Relaxed structures: P4/nmm LaCuOS(102) on Fm-3m K2Te(110)

2 cells of LaCuOS(102) on 2 of K2Te(110), with [010] along [001]; the film is strained by +2.5% and −0.9% in the plane and −0.5% along its normal. The learned potential PET-MAD placed the film on the substrate, for up to three pairs of terminations. DFT then relaxed up to 6 Å on each side of the interface, with the rest of the substrate held and the rest of the film rigid, and the same atoms of each slab alone.

The interface (28 Cu, 28 K, 28 La, 28 O, 28 S and 14 Te atoms), relaxed in r2SCAN+rVV10:
154
Lattice="0 8.1311 0 -11.4991 0 0 0 0 51.84" pbc="T T F"
K -8.63 1.867 6.809
K -2.88 1.867 6.809
K -8.629 6.262 6.805
K -2.879 6.262 6.805
Te -5.755 8.13 6.875
Te -0.005 8.13 6.875
Te -8.63 4.066 9.546
Te -2.881 4.066 9.546
K -5.752 2.044 9.642
K -0.003 2.044 9.642
K -5.753 6.087 9.644
K -0.003 6.087 9.644
Te -5.75 0 12.469
Te 0 0 12.469
K -8.624 2.033 12.469
K -2.875 2.033 12.469
K -8.624 6.098 12.469
K -2.875 6.098 12.469
K -5.75 2.033 15.344
K 0 2.033 15.344
Te -8.624 4.066 15.344
Te -2.875 4.066 15.344
K -5.75 6.098 15.344
K 0 6.098 15.344
Te -5.75 0 18.218
Te 0 0 18.218
K -8.624 2.033 18.218
K -2.875 2.033 18.218
K -8.624 6.098 18.218
K -2.875 6.098 18.218
K -11.408 2.159 20.913
K -11.468 5.949 20.867
Te -2.911 4.032 21.055
Te -8.572 4.078 21.132
K -5.74 6.096 21.091
K -5.848 1.99 21.184
Te -11.428 8.121 23.401
K -2.748 1.885 23.764
K -2.697 6.127 23.804
K -8.628 6.162 23.917
Te -5.677 8.082 24.038
K -8.978 2.046 24.799
Cu -11.087 7.788 25.83
O -3.165 1.983 26.355
O -3.162 5.987 26.378
S -11.403 1.884 26.941
S 0.001 5.825 26.873
La -5.439 1.914 26.952
Cu -9.283 6.134 26.967
La -5.466 6.064 26.967
S -8.005 4.127 27.085
La -2.323 8.049 27.244
La -2.324 3.964 27.307
S -8.043 8.009 27.319
O -4.603 3.982 27.741
Cu -10.197 3.781 27.782
O -4.549 8.064 27.805
Cu -10.184 0.247 28.034
O -5.898 1.954 29.242
Cu -0.133 6.063 29.178
Cu -0.187 2.013 29.263
O -5.865 6.035 29.273
La -8.169 1.971 29.83
S -2.521 1.961 29.792
La -8.162 6.037 29.845
S -2.507 6.015 29.787
La -5.012 3.993 30.103
La -5.008 8.062 30.145
S -10.702 3.996 30.156
S -10.748 8.016 30.232
O -7.27 3.993 30.678
Cu -1.496 4.014 30.691
O -7.273 8.069 30.7
Cu -1.544 8.066 30.686
O -8.636 1.961 32.148
Cu -2.897 1.962 32.136
O -8.636 6.027 32.148
Cu -2.897 6.028 32.136
La -10.899 1.955 32.721
S -5.213 1.961 32.663
La -10.899 6.021 32.721
S -5.213 6.026 32.663
La -7.735 3.996 32.995
S -1.929 3.994 33.047
La -7.735 8.061 32.995
S -1.929 8.059 33.047
O -10.003 3.992 33.567
Cu -4.247 3.997 33.577
O -10.003 8.057 33.567
Cu -4.247 8.062 33.577
O -11.323 1.961 35.026
Cu -5.584 1.962 35.015
O -11.323 6.027 35.026
Cu -5.584 6.028 35.015
S -7.901 1.961 35.542
S -7.901 6.026 35.542
La -2.087 1.955 35.599
La -2.087 6.021 35.599
La -10.423 3.996 35.874
S -4.616 3.994 35.926
La -10.423 8.061 35.874
S -4.616 8.059 35.926
O -1.191 3.992 36.446
O -1.191 8.057 36.446
Cu -6.934 3.997 36.456
Cu -6.934 8.062 36.456
Cu -8.271 1.962 37.894
O -2.511 1.961 37.906
Cu -8.271 6.028 37.894
O -2.511 6.027 37.906
S -10.588 1.961 38.421
S -10.588 6.026 38.421
La -4.775 1.955 38.478
La -4.775 6.021 38.478
S -7.303 3.994 38.805
La -1.611 3.996 38.753
S -7.303 8.059 38.805
La -1.611 8.061 38.753
Cu -9.621 3.997 39.335
O -3.878 3.992 39.325
Cu -9.621 8.062 39.335
O -3.878 8.057 39.325
Cu -10.973 1.964 40.787
O -5.229 1.96 40.777
Cu -10.973 6.03 40.787
O -5.229 6.026 40.777
S -1.795 1.96 41.223
S -1.795 6.026 41.223
La -7.5 1.96 41.313
La -7.5 6.026 41.313
La -4.309 3.992 41.606
La -4.309 8.057 41.606
S -9.977 3.993 41.677
S -9.977 8.058 41.677
O -6.61 3.993 42.186
Cu -0.798 3.999 42.188
O -6.61 8.059 42.186
Cu -0.798 8.065 42.188
Cu -2.037 1.968 43.55
Cu -2.037 6.033 43.55
O -7.924 1.962 43.662
O -7.924 6.027 43.662
La -10.174 1.963 44.324
S -4.457 1.96 44.27
La -10.174 6.029 44.324
S -4.457 6.026 44.27
La -7.044 3.993 44.426
La -7.044 8.059 44.426
Cu -3.35 3.997 44.545
S -1.064 3.998 44.511
Cu -3.35 8.062 44.545
S -1.064 8.064 44.511
O -9.266 3.995 45.081
O -9.266 8.06 45.081

The strained slab of P4/nmm LaCuOS(102) alone (28 Cu, 28 La, 28 O and 28 S atoms), relaxed in r2SCAN+rVV10:
112
Lattice="0 8.1311 0 -11.4991 0 0 0 0 32" pbc="T T F"
O -3.235 1.959 6.617
O -3.235 6.025 6.617
S -11.403 1.959 7.198
Cu -9.113 1.959 7.163
S -11.403 6.024 7.196
Cu -9.113 6.022 7.163
La -5.46 1.96 7.301
La -5.46 6.025 7.301
S -8.017 3.991 7.415
La -2.318 3.993 7.382
S -8.018 8.056 7.416
La -2.318 8.058 7.381
O -4.567 3.993 8.045
O -4.567 8.058 8.044
Cu -10.458 3.993 8.139
Cu -10.455 8.058 8.137
O -5.874 1.96 9.54
Cu -0.216 1.954 9.507
O -5.874 6.026 9.54
Cu -0.214 6.029 9.505
S -2.517 1.963 10.044
S -2.515 6.028 10.045
La -8.184 1.962 10.126
La -8.184 6.027 10.126
La -4.978 3.993 10.414
La -4.979 8.059 10.413
S -10.69 3.99 10.49
S -10.69 8.055 10.491
Cu -1.507 3.998 10.931
Cu -1.508 8.069 10.931
O -7.258 3.994 10.955
O -7.258 8.059 10.955
O -8.617 1.962 12.413
Cu -2.877 1.963 12.402
O -8.617 6.027 12.413
Cu -2.877 6.029 12.402
S -5.194 1.961 12.929
S -5.194 6.027 12.929
La -10.88 1.956 12.986
La -10.88 6.021 12.986
La -7.716 3.997 13.261
S -1.909 3.995 13.313
La -7.716 8.062 13.261
S -1.909 8.06 13.313
O -9.984 3.992 13.833
Cu -4.228 3.998 13.843
O -9.984 8.058 13.833
Cu -4.228 8.063 13.843
O -11.304 1.962 15.292
Cu -5.565 1.963 15.281
O -11.304 6.027 15.292
Cu -5.565 6.029 15.281
S -7.881 1.961 15.807
S -7.881 6.027 15.807
La -2.068 1.956 15.865
La -2.068 6.021 15.865
La -10.404 3.997 16.14
La -10.404 8.062 16.14
S -4.597 3.995 16.192
S -4.597 8.06 16.192
Cu -6.915 3.998 16.722
O -1.172 3.992 16.712
Cu -6.915 8.063 16.722
O -1.172 8.058 16.712
Cu -8.252 1.963 18.16
O -2.492 1.962 18.171
Cu -8.252 6.029 18.16
O -2.492 6.027 18.171
S -10.569 1.961 18.686
La -4.756 1.956 18.744
S -10.569 6.027 18.686
La -4.756 6.021 18.744
La -1.592 3.997 19.018
La -1.592 8.062 19.018
S -7.284 3.995 19.071
S -7.284 8.06 19.071
Cu -9.602 3.998 19.601
O -3.859 3.992 19.591
Cu -9.602 8.063 19.601
O -3.859 8.058 19.591
O -5.21 1.961 21.043
O -5.21 6.027 21.043
Cu -10.954 1.965 21.053
Cu -10.954 6.03 21.053
S -1.776 1.961 21.489
S -1.776 6.026 21.489
La -7.481 1.961 21.579
La -7.481 6.027 21.579
S -9.958 3.993 21.942
La -4.29 3.992 21.872
S -9.958 8.059 21.942
La -4.29 8.058 21.872
O -6.591 3.994 22.452
Cu -0.779 4 22.454
O -6.591 8.06 22.452
Cu -0.779 8.065 22.454
Cu -2.017 1.968 23.816
Cu -2.017 6.034 23.816
O -7.905 1.962 23.928
O -7.905 6.028 23.928
S -4.438 1.961 24.535
S -4.438 6.027 24.535
La -10.155 1.964 24.59
La -10.155 6.029 24.59
La -7.025 3.994 24.692
La -7.025 8.06 24.692
Cu -3.331 3.997 24.811
S -1.045 3.999 24.777
Cu -3.331 8.063 24.811
S -1.045 8.064 24.777
O -9.247 3.995 25.346
O -9.247 8.061 25.346
